Relaxed structures: I4/mcm CuAl2(110) on Pm-3m Ni3Si(111)

1 cell of CuAl2(110) on 1 of Ni3Si(111), with [1-11] along [10-1]; the film is strained by +2.1% and +0.0% in the plane and −0.7% along its normal. The learned potential PET-MAD placed the film on the substrate, for up to three pairs of terminations. DFT then relaxed up to 6 Å on each side of the interface, with the rest of the substrate held and the rest of the film rigid, and the same atoms of each slab alone.

The interface (12 Al, 6 Cu, 18 Ni and 6 Si atoms), relaxed in r2SCAN+rVV10:
42
Lattice="4.8902 0 0 -2.4451 4.235 0 0 0 35.84" pbc="T T F"
Ni 0.002 1.432 6.571
Si 2.444 1.417 6.58
Ni -1.203 3.525 6.576
Ni 1.215 3.525 6.569
Ni 3.663 0.707 8.549
Si 0.004 2.826 8.516
Ni 1.216 0.71 8.554
Ni 2.444 2.828 8.553
Si 0.001 0.002 10.535
Ni -1.222 2.117 10.526
Ni 1.22 2.121 10.527
Ni -0.002 4.234 10.526
Ni -0.003 1.414 12.527
Si 2.444 1.413 12.484
Ni -1.225 3.526 12.528
Ni 1.216 3.529 12.541
Ni 1.24 0.719 14.499
Ni 3.666 0.724 14.52
Si -0.005 2.825 14.545
Ni 2.453 2.821 14.519
Si 4.886 0.001 16.38
Ni 2.436 0 16.567
Ni 1.214 2.108 16.561
Ni 3.64 2.109 16.621
Al -0.009 2.806 18.53
Al 2.415 1.404 18.563
Al 2.389 4.197 20.113
Cu 1.162 2.08 20.625
Cu -0.056 4.196 20.631
Al 3.609 2.08 21.399
Al 1.113 0.645 22.738
Al 1.213 3.502 22.737
Al 3.61 2.072 24.05
Cu 1.163 2.072 24.799
Cu -0.06 4.189 24.798
Al 2.387 4.19 25.531
Al 2.407 1.378 26.866
Al -0.084 2.761 26.866
Al 2.386 4.189 28.275
Cu 1.163 2.071 28.964
Cu -0.059 4.189 28.96
Al 3.608 2.074 29.353

The strained slab of I4/mcm CuAl2(110) alone (12 Al and 6 Cu atoms), relaxed in r2SCAN+rVV10:
18
Lattice="4.8902 0 0 -2.4451 4.235 0 0 0 24" pbc="T T F"
Al 2.437 1.429 6.582
Al -0.05 2.765 6.583
Al 2.419 4.215 7.903
Cu 1.195 2.098 8.71
Cu -0.026 4.215 8.701
Al 3.641 2.098 9.385
Al 1.151 0.658 10.794
Al 1.248 3.538 10.793
Al 3.648 2.097 12.114
Cu 1.202 2.097 12.863
Cu -0.021 4.215 12.861
Al 2.426 4.215 13.595
Al 2.445 1.403 14.93
Al -0.045 2.786 14.93
Al 2.425 4.215 16.339
Cu 1.202 2.096 17.028
Cu -0.021 4.214 17.024
Al 3.646 2.099 17.417

The interface (12 Al, 6 Cu, 18 Ni and 6 Si atoms), relaxed in r2SCAN+rVV10:
42
Lattice="4.8902 0 0 -2.4451 4.235 0 0 0 35.84" pbc="T T F"
Ni 0.002 1.432 6.663
Si 2.444 1.417 6.672
Ni -1.203 3.525 6.668
Ni 1.215 3.525 6.661
Ni 1.216 0.71 8.647
Ni 3.663 0.707 8.642
Si 0.004 2.826 8.608
Ni 2.444 2.828 8.645
Si 0.001 0.002 10.627
Ni -1.222 2.117 10.618
Ni 1.22 2.121 10.62
Ni -0.002 4.234 10.618
Ni -0.002 1.419 12.623
Si 2.441 1.412 12.59
Ni -1.219 3.534 12.62
Ni 1.22 3.53 12.614
Ni 1.212 0.705 14.613
Ni 3.652 0.698 14.595
Si -0.006 2.824 14.646
Ni 2.436 2.814 14.59
Si 2.432 4.226 16.531
Ni 2.424 0.019 16.638
Ni 1.232 2.097 16.632
Ni 3.644 2.102 16.606
Al -0.004 2.814 18.523
Cu 3.673 0.702 18.741
Cu 2.449 2.815 18.75
Al 1.244 0.714 19.589
Al -1.182 2.126 20.883
Al 1.229 3.521 20.875
Al 1.248 0.713 22.262
Cu 3.693 0.707 22.948
Cu 2.47 2.826 22.945
Al 0.027 2.825 23.685
Al 0.076 0.035 25.014
Al 2.426 1.388 25.013
Al 0.023 2.827 26.403
Cu 3.691 0.709 27.101
Cu 2.467 2.828 27.1
Al 1.247 0.708 27.894
Al -1.172 2.142 29.214
Al 1.212 3.514 29.214

The strained slab of I4/mcm CuAl2(110) alone (12 Al and 6 Cu atoms), relaxed in r2SCAN+rVV10:
18
Lattice="4.8902 0 0 -2.4451 4.235 0 0 0 24" pbc="T T F"
Al 0.022 2.818 6.523
Cu 3.69 0.7 6.972
Cu 2.468 2.818 6.974
Al 1.245 0.701 7.659
Al -1.174 2.133 9.067
Al 1.22 3.5 9.066
Al 1.246 0.698 10.413
Cu 3.69 0.698 11.146
Cu 2.468 2.816 11.147
Al 0.023 2.814 11.885
Al 0.072 0.025 13.214
Al 2.423 1.378 13.213
Al 0.02 2.817 14.603
Cu 3.688 0.698 15.301
Cu 2.464 2.817 15.3
Al 1.243 0.698 16.095
Al -1.176 2.131 17.414
Al 1.209 3.503 17.414
